Relaxed structures: MgTiGa2

In MgTiGa2, every Mg atom was replaced by Zn or Cd. Each began in the structure of MgTiGa2, and the atoms and the lattice relaxed within its symmetry.

MgTiGa2 (P4/mmm), relaxed in PBEsol (our DFT code):
{"group": "P4/mmm", "cell": {"a": 4.057, "c": 3.874}, "sites": [["Ga", "2e", 0, 0.5, 0.5], ["Mg", "1a", 0, 0, 0], ["Ti", "1c", 0.5, 0.5, 0]]}

MgTiGa2 (P4/mmm), relaxed in optB88-vdW (VASP):
{"group": "P4/mmm", "cell": {"a": 4.102, "c": 3.899}, "sites": [["Ga", "2e", 0, 0.5, 0.5], ["Mg", "1a", 0, 0, 0], ["Ti", "1c", 0.5, 0.5, 0]]}

MgTiGa2 (P4/mmm), relaxed in TM (VASP):
{"group": "P4/mmm", "cell": {"a": 4.044, "c": 3.898}, "sites": [["Ga", "2e", 0, 0.5, 0.5], ["Mg", "1a", 0, 0, 0], ["Ti", "1c", 0.5, 0.5, 0]]}

MgTiGa2 (P4/mmm), relaxed in HSE06 (our DFT code):
{"group": "P4/mmm", "cell": {"a": 4.077, "c": 3.905}, "sites": [["Ga", "2e", 0, 0.5, 0.5], ["Mg", "1a", 0, 0, 0], ["Ti", "1c", 0.5, 0.5, 0]]}

MgTiGa2 (P4/mmm), relaxed in WC (SIESTA):
{"group": "P4/mmm", "cell": {"a": 4.085, "c": 3.882}, "sites": [["Ga", "2e", 0, 0.5, 0.5], ["Mg", "1a", 0, 0, 0], ["Ti", "1c", 0.5, 0.5, 0]]}

ZnTiGa2 (P4/mmm), relaxed in r2SCAN (our DFT code):
{"group": "P4/mmm", "cell": {"a": 3.929, "c": 3.846}, "sites": [["Ga", "2e", 0, 0.5, 0.5], ["Ti", "1c", 0.5, 0.5, 0], ["Zn", "1a", 0, 0, 0]]}

ZnTiGa2 (P4/mmm), relaxed in optB88-vdW (VASP):
{"group": "P4/mmm", "cell": {"a": 3.967, "c": 3.871}, "sites": [["Ga", "2e", 0, 0.5, 0.5], ["Ti", "1c", 0.5, 0.5, 0], ["Zn", "1a", 0, 0, 0]]}

ZnTiGa2 (P4/mmm), relaxed in TM (VASP):
{"group": "P4/mmm", "cell": {"a": 3.897, "c": 3.834}, "sites": [["Ga", "2e", 0, 0.5, 0.5], ["Ti", "1c", 0.5, 0.5, 0], ["Zn", "1a", 0, 0, 0]]}

ZnTiGa2 (P4/mmm), relaxed in HSE06 (our DFT code):
{"group": "P4/mmm", "cell": {"a": 3.942, "c": 3.865}, "sites": [["Ga", "2e", 0, 0.5, 0.5], ["Ti", "1c", 0.5, 0.5, 0], ["Zn", "1a", 0, 0, 0]]}

ZnTiGa2 (P4/mmm), relaxed in WC (SIESTA):
{"group": "P4/mmm", "cell": {"a": 3.915, "c": 3.833}, "sites": [["Ga", "2e", 0, 0.5, 0.5], ["Ti", "1c", 0.5, 0.5, 0], ["Zn", "1a", 0, 0, 0]]}

CdTiGa2 (P4/mmm), relaxed in PBEsol (our DFT code):
{"group": "P4/mmm", "cell": {"a": 4.087, "c": 3.914}, "sites": [["Cd", "1a", 0, 0, 0], ["Ga", "2e", 0, 0.5, 0.5], ["Ti", "1c", 0.5, 0.5, 0]]}

CdTiGa2 (P4/mmm), relaxed in optB88-vdW (VASP):
{"group": "P4/mmm", "cell": {"a": 4.151, "c": 3.969}, "sites": [["Cd", "1a", 0, 0, 0], ["Ga", "2e", 0, 0.5, 0.5], ["Ti", "1c", 0.5, 0.5, 0]]}

CdTiGa2 (P4/mmm), relaxed in TM (VASP):
{"group": "P4/mmm", "cell": {"a": 4.085, "c": 3.925}, "sites": [["Cd", "1a", 0, 0, 0], ["Ga", "2e", 0, 0.5, 0.5], ["Ti", "1c", 0.5, 0.5, 0]]}

CdTiGa2 (P4/mmm), relaxed in HSE06 (our DFT code):
{"group": "P4/mmm", "cell": {"a": 4.114, "c": 3.962}, "sites": [["Cd", "1a", 0, 0, 0], ["Ga", "2e", 0, 0.5, 0.5], ["Ti", "1c", 0.5, 0.5, 0]]}

CdTiGa2 (P4/mmm), relaxed in WC (SIESTA):
{"group": "P4/mmm", "cell": {"a": 4.099, "c": 3.934}, "sites": [["Cd", "1a", 0, 0, 0], ["Ga", "2e", 0, 0.5, 0.5], ["Ti", "1c", 0.5, 0.5, 0]]}

ZnTiGa2 (P4/mmm), held on the lattice of MgTiGa2, relaxed in r2SCAN (our DFT code):
{"group": "P4/mmm", "cell": {"a": 4.075, "c": 3.896}, "sites": [["Ga", "2e", 0, 0.5, 0.5], ["Ti", "1c", 0.5, 0.5, 0], ["Zn", "1a", 0, 0, 0]]}

ZnTiGa2 (P4/mmm), held on the lattice of MgTiGa2, relaxed in PBEsol (our DFT code):
{"group": "P4/mmm", "cell": {"a": 4.057, "c": 3.874}, "sites": [["Ga", "2e", 0, 0.5, 0.5], ["Ti", "1c", 0.5, 0.5, 0], ["Zn", "1a", 0, 0, 0]]}

ZnTiGa2 (P4/mmm), held on the lattice of MgTiGa2, relaxed in optB88-vdW (VASP):
{"group": "P4/mmm", "cell": {"a": 4.102, "c": 3.9}, "sites": [["Ga", "2e", 0, 0.5, 0.5], ["Ti", "1c", 0.5, 0.5, 0], ["Zn", "1a", 0, 0, 0]]}

ZnTiGa2 (P4/mmm), held on the lattice of MgTiGa2, relaxed in TM (VASP):
{"group": "P4/mmm", "cell": {"a": 4.044, "c": 3.899}, "sites": [["Ga", "2e", 0, 0.5, 0.5], ["Ti", "1c", 0.5, 0.5, 0], ["Zn", "1a", 0, 0, 0]]}

ZnTiGa2 (P4/mmm), held on the lattice of MgTiGa2, relaxed in HSE06 (our DFT code):
{"group": "P4/mmm", "cell": {"a": 4.078, "c": 3.905}, "sites": [["Ga", "2e", 0, 0.5, 0.5], ["Ti", "1c", 0.5, 0.5, 0], ["Zn", "1a", 0, 0, 0]]}

ZnTiGa2 (P4/mmm), held on the lattice of MgTiGa2, relaxed in WC (SIESTA):
{"group": "P4/mmm", "cell": {"a": 4.085, "c": 3.883}, "sites": [["Ga", "2e", 0, 0.5, 0.5], ["Ti", "1c", 0.5, 0.5, 0], ["Zn", "1a", 0, 0, 0]]}
